Relaxed surfaces of PbZr2O2 (I4/mmm)

Miller indices refer to the conventional cell with roughly a = 3.7 Å, c = 12.1 Å. A slab's termination, or an adsorbate's site, needn't be the most stable one. Unless it was free, the lattice is the bulk crystal's, which may come from another functional.

A (103) slab (8 O, 4 Pb and 8 Zr atoms), relaxed in RPBE:
20
Lattice="3.7375 0 0 -1.8688 8.2656 0 0 0 24.6124" pbc="T T F"
O 1.869 2.187 7.51
Pb 1.869 5.827 7.842
Zr 0 3.079 8.245
Zr 1.869 0.199 8.33
O 0 0.966 8.89
O 0 8.069 10.373
Pb 1.869 3.282 10.814
Zr 0 5.91 10.834
Zr 0 0.653 11.188
O 1.869 6.715 11.638
O 0 5.406 12.974
Zr 0 3.203 13.424
Pb 1.869 0.574 13.799
Zr 1.869 6.211 13.779
O 1.869 4.053 14.239
O 0 2.891 15.722
Zr 1.869 3.657 16.282
Zr 0 0.777 16.368
Pb 0 6.295 16.771
O 1.869 1.669 17.103

A (103) slab with H added as an adsorbate (1 H, 16 O, 8 Pb and 16 Zr atoms), relaxed in RPBE with the first 20 atoms held:
41
Lattice="7.475 0 0 -1.8688 8.2656 0 0 0 24.6124" pbc="T T F"
O 1.869 2.187 6.26
O 5.606 2.187 6.26
Pb 1.869 5.827 6.592
Pb 5.606 5.827 6.592
Zr 0 3.079 6.995
Zr 3.738 3.079 6.995
Zr 1.869 0.199 7.08
Zr 5.606 0.199 7.08
O 0 0.966 7.64
O 3.738 0.966 7.64
O 0 8.069 9.123
O 3.738 8.069 9.123
Pb 1.869 3.282 9.564
Pb 5.606 3.282 9.564
Zr 0 5.91 9.584
Zr 3.738 5.91 9.584
Zr 0 0.653 9.938
Zr 3.738 0.653 9.938
O 1.869 6.715 10.388
O 5.606 6.715 10.388
O -0.008 5.419 11.741
O 3.746 5.387 11.741
Zr -0.005 3.234 12.12
Zr 3.744 3.224 12.334
Pb 1.935 0.586 12.535
Pb 5.548 0.579 12.547
Zr 1.879 6.188 12.494
Zr 5.593 6.224 12.532
O 1.855 4.066 13.049
O 5.625 4.085 13.052
O 0 2.739 14.222
O 3.74 3.012 14.649
Zr -0.011 0.762 15.144
Zr 3.745 0.899 15.117
Zr 1.708 3.654 15.135
Zr 5.768 3.653 15.131
Pb 0.036 6.461 15.374
Pb 3.757 6.344 15.538
O 1.839 1.648 15.865
O 5.633 1.657 15.873
H 0 3.731 16.366

A (103) slab with H added as an adsorbate (1 H, 16 O, 8 Pb and 16 Zr atoms), relaxed in RPBE with the first 20 atoms held:
41
Lattice="7.475 0 0 -1.8688 8.2656 0 0 0 24.6124" pbc="T T F"
O 1.869 2.187 6.26
O 5.606 2.187 6.26
Pb 1.869 5.827 6.592
Pb 5.606 5.827 6.592
Zr 0 3.079 6.995
Zr 3.738 3.079 6.995
Zr 1.869 0.199 7.08
Zr 5.606 0.199 7.08
O 0 0.966 7.64
O 3.738 0.966 7.64
O 0 8.069 9.123
O 3.738 8.069 9.123
Pb 1.869 3.282 9.564
Pb 5.606 3.282 9.564
Zr 0 5.91 9.584
Zr 3.738 5.91 9.584
Zr 0 0.653 9.938
Zr 3.738 0.653 9.938
O 1.869 6.715 10.388
O 5.606 6.715 10.388
O -0.006 5.404 11.709
O 3.743 5.398 11.713
Zr -0.004 3.203 12.189
Zr 3.741 3.194 12.192
Zr 1.868 6.194 12.491
Zr 5.606 6.233 12.528
Pb 1.876 0.579 12.601
Pb 5.599 0.577 12.599
O 1.86 4.064 12.985
O 5.615 4.074 12.981
O 3.742 2.994 14.478
O -0.004 2.945 14.553
Zr 1.866 3.737 15.049
Zr 5.609 3.766 15.042
Zr 3.743 0.906 15.176
Zr -0.008 0.901 15.448
Pb 0.042 6.391 15.538
Pb 3.703 6.387 15.541
O 1.937 1.798 15.925
O 5.538 1.802 15.921
H -0.002 0.262 17.19
